Relaxed structures from a DFT study of interstitial H near the interface of SiO2 on the polar faces of 4H-SiC

They can include metastable forms and reference structures, such as a clean host or a free molecule. Learned potentials proposed many of the starting structures, and made any amorphous part.

A periodic cell (C182H17O126Si240, net moment 1 μB), relaxed in HSE06:
565
Lattice="10.6704 11.089 0 -11.524 11.089 0 -0.8096 0.6209 25.9901" pbc="T T T"
C 4.058 4.634 0.515
C 3.631 15.722 0.513
C 3.166 7.624 0.638
C 2.74 18.714 0.638
C 0.969 5.3 0.735
C -4.944 6.863 0.714
C 6.154 6.863 0.714
C -2.827 9.032 0.711
C 8.272 9.032 0.713
C -3.561 12.135 0.744
C 7.536 12.136 0.745
C -6.59 12.723 0.662
C 4.507 12.722 0.66
C 0.542 16.389 0.735
C 1.887 2.381 0.775
C -1.083 3.052 0.804
C -1.914 6.068 0.815
C 0.181 8.29 0.816
C -5.793 9.818 0.792
C 5.304 9.817 0.793
C -8.78 10.561 0.772
C 2.317 10.56 0.773
C -0.674 11.202 0.781
C 10.424 11.203 0.78
C 1.459 13.47 0.774
C -1.51 14.141 0.804
C -4.492 14.979 0.79
C 6.604 14.979 0.79
C -2.34 17.157 0.816
C -0.245 19.379 0.817
Si 2.75 5.852 1.183
Si -7.898 13.987 1.247
Si 3.2 13.986 1.246
Si 2.324 16.941 1.182
Si -6.223 8.087 1.343
Si 4.874 8.086 1.343
Si -4.064 10.327 1.285
Si 7.033 10.327 1.284
Si -5.789 16.218 1.305
Si 5.308 16.218 1.304
Si 0.607 3.579 1.4
Si -2.361 4.32 1.402
Si -0.227 6.584 1.447
Si -3.245 7.322 1.358
Si 1.893 8.819 1.356
Si -1.118 9.5 1.388
Si -7.064 11.043 1.375
Si 4.033 11.043 1.374
Si -10.065 11.751 1.395
Si 1.032 11.751 1.395
Si -4.927 13.265 1.364
Si 6.169 13.265 1.364
Si 0.18 14.669 1.399
Si -2.788 15.41 1.402
Si -0.654 17.674 1.448
Si -3.671 18.411 1.359
Si 1.467 19.908 1.356
Si -1.544 20.589 1.389
Si -1.892 12.454 1.512
Si 9.205 12.455 1.512
C 2.75 5.843 3.132
C 2.323 16.932 3.131
C -3.223 7.319 3.239
C -6.221 8.073 3.224
C 4.876 8.072 3.224
C 1.904 8.805 3.24
C -4.064 10.313 3.199
C 7.033 10.313 3.2
C -7.063 11.036 3.25
C 4.034 11.036 3.25
C -4.93 13.241 3.246
C 6.167 13.24 3.246
C -7.904 13.987 3.171
C 3.194 13.987 3.17
C -5.797 16.201 3.203
C 5.299 16.2 3.202
C -3.649 18.409 3.24
C 1.478 19.895 3.24
C 0.619 3.609 3.274
C -2.363 4.357 3.271
C -0.222 6.572 3.298
C -1.099 9.521 3.267
C -10.056 11.757 3.271
C 1.041 11.757 3.271
C -1.922 12.477 3.343
C 9.175 12.477 3.344
C 0.192 14.698 3.273
C -2.789 15.447 3.271
C -0.649 17.661 3.298
C -1.525 20.611 3.268
Si 2.341 4.126 3.829
Si 4.447 6.341 3.83
Si -4.507 8.572 3.841
Si 6.59 8.572 3.841
Si -6.215 14.477 3.85
Si 4.882 14.476 3.85
Si 1.915 15.215 3.828
Si 4.02 17.431 3.829
Si 0.21 1.895 3.93
Si -0.653 4.844 3.899
Si -3.661 5.595 3.86
Si 1.497 7.072 3.858
Si -1.517 7.804 3.894
Si -7.491 9.308 3.872
Si 3.605 9.307 3.872
Si 0.617 10.026 3.887
Si -2.373 10.75 3.906
Si 8.725 10.751 3.907
Si -5.354 11.518 3.869
Si 5.743 11.518 3.869
Si -8.34 12.268 3.865
Si 2.758 12.268 3.864
Si -0.216 12.984 3.929
Si -3.225 13.723 3.896
Si 7.871 13.722 3.898
Si -1.08 15.934 3.899
Si -4.088 16.684 3.86
Si 1.07 18.161 3.857
Si -1.944 18.894 3.895
Si 0.191 21.115 3.888
C 2.343 4.126 5.737
C -3.657 5.596 5.748
C 4.452 6.344 5.731
C -4.508 8.566 5.738
C 6.589 8.566 5.738
C -6.212 14.47 5.746
C 4.885 14.47 5.747
C 1.917 15.215 5.737
C -4.083 16.686 5.749
C 4.026 17.433 5.73
C 1.067 18.162 5.749
C 0.2 1.897 5.801
C -0.656 4.85 5.773
C 1.493 7.073 5.75
C -1.514 7.807 5.773
C -7.49 9.305 5.763
C 3.606 9.304 5.763
C 0.62 10.029 5.778
C -2.374 10.755 5.783
C 8.723 10.755 5.785
C -5.355 11.506 5.757
C 5.742 11.506 5.758
C -8.341 12.262 5.764
C 2.757 12.262 5.763
C -0.226 12.986 5.799
C -3.226 13.722 5.772
C 7.869 13.721 5.776
C -1.081 15.939 5.774
C -1.94 18.897 5.775
C 0.194 21.119 5.779
Si 0.64 3.629 6.383
Si -2.37 4.362 6.375
Si 2.763 5.843 6.386
Si -0.216 6.578 6.373
Si -3.234 7.328 6.364
Si -6.213 8.068 6.373
Si 4.884 8.067 6.373
Si 1.907 8.797 6.392
Si -1.088 9.531 6.401
Si -4.084 10.278 6.399
Si 7.015 10.277 6.399
Si -7.061 11.027 6.395
Si 4.037 11.026 6.393
Si -10.042 11.758 6.409
Si 1.055 11.757 6.406
Si -1.945 12.484 6.387
Si 9.152 12.484 6.391
Si -4.937 13.228 6.376
Si 6.158 13.226 6.38
Si -7.911 13.982 6.392
Si 3.186 13.982 6.389
Si 0.214 14.718 6.383
Si -2.797 15.451 6.374
Si -5.796 16.2 6.363
Si 5.302 16.201 6.362
Si 2.336 16.934 6.385
Si -0.642 17.668 6.373
Si -3.66 18.417 6.365
Si 1.481 19.887 6.391
Si -1.513 20.621 6.404
C -0.212 6.583 8.246
C -3.236 7.334 8.237
C -2.792 15.448 8.249
C -5.798 16.202 8.243
C 5.299 16.203 8.243
C -0.638 17.673 8.247
C -3.662 18.424 8.238
C 0.644 3.63 8.256
C -2.367 4.359 8.251
C 2.76 5.842 8.28
C -6.211 8.066 8.266
C 4.886 8.065 8.265
C -9.19 8.798 8.278
C 1.907 8.798 8.28
C -1.086 9.536 8.283
C -4.084 10.282 8.287
C 7.014 10.281 8.288
C -7.062 11.023 8.288
C 4.035 11.022 8.287
C -10.044 11.761 8.295
C 1.053 11.76 8.293
C -1.946 12.481 8.257
C 9.151 12.48 8.26
C -4.939 13.218 8.252
C 6.154 13.216 8.261
C -7.91 13.975 8.286
C 3.187 13.975 8.285
C 0.219 14.718 8.258
C 2.333 16.932 8.28
C -1.512 20.626 8.286
Si -1.056 3.107 8.85
Si -1.935 6.117 8.824
Si -1.483 14.196 8.847
Si -4.532 14.948 8.833
Si 6.564 14.948 8.835
Si -2.361 17.206 8.823
Si 1.053 5.346 8.911
Si -4.934 6.834 8.888
Si -7.908 7.568 8.916
Si 3.189 7.565 8.916
Si 0.198 8.301 8.901
Si -2.802 9.048 8.902
Si -5.79 9.787 8.928
Si 5.309 9.784 8.922
Si -8.765 10.523 8.919
Si 2.333 10.523 8.915
Si -11.758 11.268 8.917
Si -0.664 11.267 8.907
Si -3.65 12.009 8.914
Si 7.449 12.008 8.917
Si -6.634 12.743 8.939
Si 4.456 12.741 8.94
Si -9.614 13.492 8.928
Si 1.484 13.491 8.923
Si -7.49 15.695 8.925
Si 3.607 15.698 8.916
Si 0.627 16.437 8.91
Si -5.36 17.92 8.888
Si -0.227 19.392 8.902
Si -3.226 20.137 8.904
C -1.047 3.094 10.709
C -1.935 6.121 10.671
C -1.47 14.182 10.705
C -4.538 14.939 10.681
C 6.555 14.937 10.684
C -2.361 17.211 10.669
C 1.05 5.343 10.818
C -4.932 6.832 10.783
C -7.904 7.567 10.82
C 3.193 7.566 10.819
C 0.194 8.296 10.789
C -2.802 9.046 10.794
C -5.794 9.79 10.826
C 5.309 9.784 10.824
C -8.773 10.516 10.803
C 2.329 10.524 10.801
C -11.758 11.277 10.806
C -0.666 11.274 10.796
C -3.642 12.012 10.822
C 7.451 12.012 10.826
C -9.627 13.506 10.825
C 1.481 13.499 10.827
C -7.488 15.686 10.824
C 3.611 15.698 10.821
C 0.625 16.432 10.816
C -5.359 17.919 10.782
C -0.232 19.384 10.792
C -3.228 20.135 10.797
C -6.622 12.743 10.852
C 4.453 12.739 10.866
Si -2.366 4.354 11.088
Si -2.792 15.445 11.086
Si -1.507 1.425 11.45
Si -5.327 5.095 11.384
Si 2.766 5.835 11.447
Si -0.257 6.561 11.393
Si -3.216 7.3 11.383
Si -9.199 8.8 11.416
Si 1.898 8.798 11.414
Si -1.085 9.543 11.39
Si -4.083 10.281 11.431
Si 7.02 10.28 11.437
Si -10.022 11.774 11.422
Si 1.046 11.764 11.403
Si -1.936 12.514 11.448
Si -4.915 13.254 11.439
Si 6.178 13.254 11.448
Si -5.759 16.177 11.381
Si 2.338 16.933 11.449
Si -0.685 17.651 11.392
Si -3.643 18.388 11.383
Si -1.508 20.635 11.392
Si 0.603 3.623 11.451
Si -6.198 8.067 11.459
Si 4.9 8.059 11.458
Si -7.099 11.029 11.492
Si 4.022 10.998 11.477
Si -7.93 13.946 11.515
Si 3.173 13.991 11.496
Si 0.176 14.711 11.451
C -2.361 4.339 12.811
C -2.784 15.426 12.809
C -5.281 5.079 13.264
C -0.288 6.532 13.293
C -3.198 7.269 13.279
C -9.219 8.795 13.295
C 1.877 8.799 13.288
C -1.08 9.557 13.26
C -4.073 10.277 13.321
C 7.018 10.279 13.326
C -10.08 11.757 13.294
C 1.048 11.767 13.26
C -5.703 16.175 13.263
C -0.713 17.617 13.292
C -3.625 18.357 13.277
C -1.511 20.642 13.263
C -1.522 1.454 13.431
C 0.562 3.627 13.409
C 2.78 5.866 13.351
C -6.179 8.048 13.401
C 4.917 8.055 13.4
C -7.054 10.95 13.42
C 4.018 10.981 13.401
C -1.941 12.541 13.423
C -4.905 13.265 13.378
C 6.19 13.267 13.38
C 0.135 14.714 13.403
C 2.355 16.946 13.352
C 3.153 14.01 13.457
C -7.937 14.053 13.482
Si -8.344 12.252 13.717
Si -0.908 4.794 13.84
Si -3.462 5.437 13.785
Si -1.503 7.813 13.839
Si -1.331 15.879 13.837
Si -3.885 16.526 13.782
Si -1.931 18.898 13.837
Si -2.748 2.883 13.868
Si -6.545 6.294 13.911
Si 4.55 6.297 13.909
Si 1.418 7.076 13.885
Si -10.489 10.034 13.877
Si 0.617 10.047 13.877
Si -2.366 10.774 13.918
Si 8.727 10.773 13.925
Si -3.168 13.969 13.864
Si 0.991 18.156 13.888
Si 0.21 1.878 13.985
Si 2.245 4.212 14.039
Si -4.437 8.526 13.952
Si 6.661 8.524 13.952
Si -7.534 9.206 14.034
Si 3.554 9.216 14.027
Si -5.345 11.51 13.953
Si 5.741 11.519 13.962
Si 2.732 12.237 13.957
Si -0.205 12.962 13.984
Si -6.171 14.515 13.954
Si 4.918 14.503 13.955
Si 1.816 15.284 14.033
C -2.383 4.407 15.127
C -2.805 15.494 15.125
H 1.261 7.147 15.333
H 0.831 18.226 15.335
O -6.315 6.161 15.543
O 4.783 6.162 15.54
O -1.561 7.944 15.47
O -10.419 10.2 15.534
O 0.666 10.215 15.523
O -1.986 19.027 15.47
O -4.111 8.566 15.586
O 6.989 8.558 15.584
O 3.323 8.941 15.646
O -2.368 10.514 15.551
O 8.741 10.505 15.558
O -5.461 11.53 15.579
O 5.636 11.533 15.58
O -8.58 12.131 15.629
O 2.519 12.119 15.587
O -0.007 12.747 15.646
O -6.004 14.713 15.592
O 5.078 14.719 15.587
O 0.426 1.667 15.66
O 1.963 4.492 15.658
O -7.781 8.947 15.659
O 1.56 15.57 15.651
Si -2.613 9.003 16.114
Si -3.041 20.082 16.118
H -2.403 4.449 16.212
Si -10.081 11.609 16.24
Si 1.095 11.635 16.21
H -2.82 15.536 16.21
H -7.874 12.347 16.287
Si -6.347 16.006 16.502
Si 4.748 16.004 16.51
H -1.169 12.842 17.045
H -0.723 1.83 17.088
Si 2.388 5.144 17.085
O 2.44 6.755 17.091
Si -8.035 8.233 17.106
Si 3.068 8.254 17.105
Si -5.33 11.822 17.138
Si 5.782 11.839 17.143
Si 1.962 16.218 17.085
O 1.992 17.835 17.086
O 7.011 12.866 17.33
O -4.155 12.879 17.39
O -7.659 15.646 17.379
O 3.443 15.664 17.4
O -4.839 5.28 17.647
O -6.753 12.542 17.61
O -5.271 16.378 17.642
O -2.362 8.951 17.684
O 4.448 12.551 17.74
O -2.781 20.02 17.687
O -6.581 8.164 17.795
O 4.521 8.193 17.796
O -9.879 11.487 17.826
O 1.21 11.497 17.813
O -1.09 1.564 17.939
O -5.108 10.413 17.896
O 6.056 10.41 17.866
O -1.562 12.606 17.895
O -9.022 9.096 18.064
O 2.07 9.103 18.056
O 1.505 4.596 18.326
O 1.069 15.675 18.319
Si -2.937 13.241 18.393
Si 8.165 13.252 18.389
O -2.397 3.783 18.515
O -2.81 14.86 18.509
Si 5.562 9.075 18.641
O -2.158 6.484 18.712
Si -5.552 9.043 18.654
O -2.606 17.559 18.721
Si -2.715 7.992 18.93
Si -9.633 10.3 18.949
Si 1.469 10.326 18.93
Si -3.154 19.071 18.935
O -4.327 8.074 19.04
O -4.762 19.162 19.046
Si -7.011 13.289 19.067
Si 4.114 13.308 19.137
Si -5.234 5.039 19.24
Si -5.666 16.096 19.224
O -8.558 13.683 19.257
O 2.554 13.697 19.273
O -6.048 14.529 19.324
O 5.045 14.575 19.407
Si -2.417 5.078 19.488
Si -2.849 16.149 19.491
Si 1.871 3.715 19.647
Si 1.45 14.804 19.645
H -6.284 5.935 19.714
O 0.061 10.025 19.654
H -6.73 16.962 19.722
O -0.375 21.099 19.654
O -3.332 12.542 19.793
O 7.746 12.545 19.78
O -6.274 9.494 20.014
O 4.851 9.56 19.992
O -3.894 5.235 20.128
O -6.536 12.189 20.131
O -4.334 16.274 20.124
O 0.516 3.013 20.179
O -8.602 10.662 20.161
O 2.502 10.666 20.152
O 0.091 14.105 20.181
O -2.059 8.604 20.256
O 4.524 12.257 20.282
O -2.49 19.678 20.261
Si -7.043 10.751 20.644
O -1.326 4.852 20.65
Si 4.048 10.772 20.669
O -1.762 15.935 20.656
Si -1.006 9.686 20.817
Si -1.448 20.769 20.82
O 2.438 4.642 20.875
O 2.003 15.751 20.867
Si -0.523 3.599 21.291
O -1.846 10.971 21.329
O 9.239 10.972 21.311
Si -2.837 12.252 21.295
Si 8.241 12.25 21.282
Si -0.943 14.691 21.295
O -1.558 2.456 21.734
O -1.971 13.546 21.748
O 1.059 6.686 21.76
O 0.63 17.789 21.763
O -0.236 8.999 22.063
O -0.672 20.096 22.07
Si 1.658 5.236 22.177
O -6.587 10.747 22.192
O 4.51 10.689 22.22
O -4.171 12.042 22.21
O 6.917 12.026 22.205
Si 1.232 16.338 22.173
O 0.415 4.209 22.482
O -0.01 15.311 22.484
Si 0.202 7.625 22.763
Si -0.23 18.72 22.768
Si -5.469 11.547 23.068
Si 5.619 11.53 23.067
O -1.117 6.783 23.222
O -1.547 17.876 23.224
O 2.536 5.488 23.51
O 2.112 16.586 23.507
O 4.797 12.66 23.846
O -6.29 12.669 23.856
O 1.154 7.914 24.044
O 0.722 19.01 24.048
O -2.262 4.46 24.128
O -2.689 15.55 24.129
O -7.405 14.79 24.244
O 3.688 14.788 24.242
O -1.339 2.033 24.339
O -6.024 5.995 24.326
O -7.163 8.188 24.286
O -4.422 8.245 24.306
O 3.935 8.188 24.288
O -4.94 10.641 24.279
O 6.165 10.651 24.294
O -1.762 13.124 24.342
O -6.452 17.086 24.326
O -4.849 19.338 24.305
O -8.718 10.118 24.35
O 2.376 10.116 24.351
O -2.393 10.386 24.358
O -0.003 11.248 24.355
O -11.097 11.253 24.354
O -8.891 12.67 24.383
O 2.201 12.67 24.385
O -2.814 21.47 24.359
Si -1.503 5.875 24.495
Si -1.931 16.965 24.496
Si -7.845 16.264 24.621
Si 3.251 16.263 24.618
Si -5.782 7.515 24.839
Si 5.316 7.517 24.84
Si -8.658 8.565 24.781
Si 2.439 8.563 24.78
Si -3.787 9.676 24.847
Si -7.442 13.296 24.772
Si 3.652 13.293 24.766
Si 7.313 9.677 24.85
Si -9.597 11.324 24.923
Si 1.497 11.323 24.923
Si -1.466 11.631 24.911
Si 9.632 11.631 24.91
Si -2.298 3.122 25.072
Si -2.723 14.212 25.073
O -0.096 5.666 25.314
O -0.524 16.757 25.314
O -2.539 6.763 25.373
O -4.071 13.229 25.359
O 7.023 13.232 25.36
O -2.968 17.853 25.374
H 0.994 3.011 25.671
H -0.647 8.865 25.712
H -6.632 10.45 25.69
H 4.465 10.449 25.691
H 0.567 14.099 25.671
H -5.271 15.587 25.686
H 5.825 15.587 25.686
H -1.075 19.955 25.713
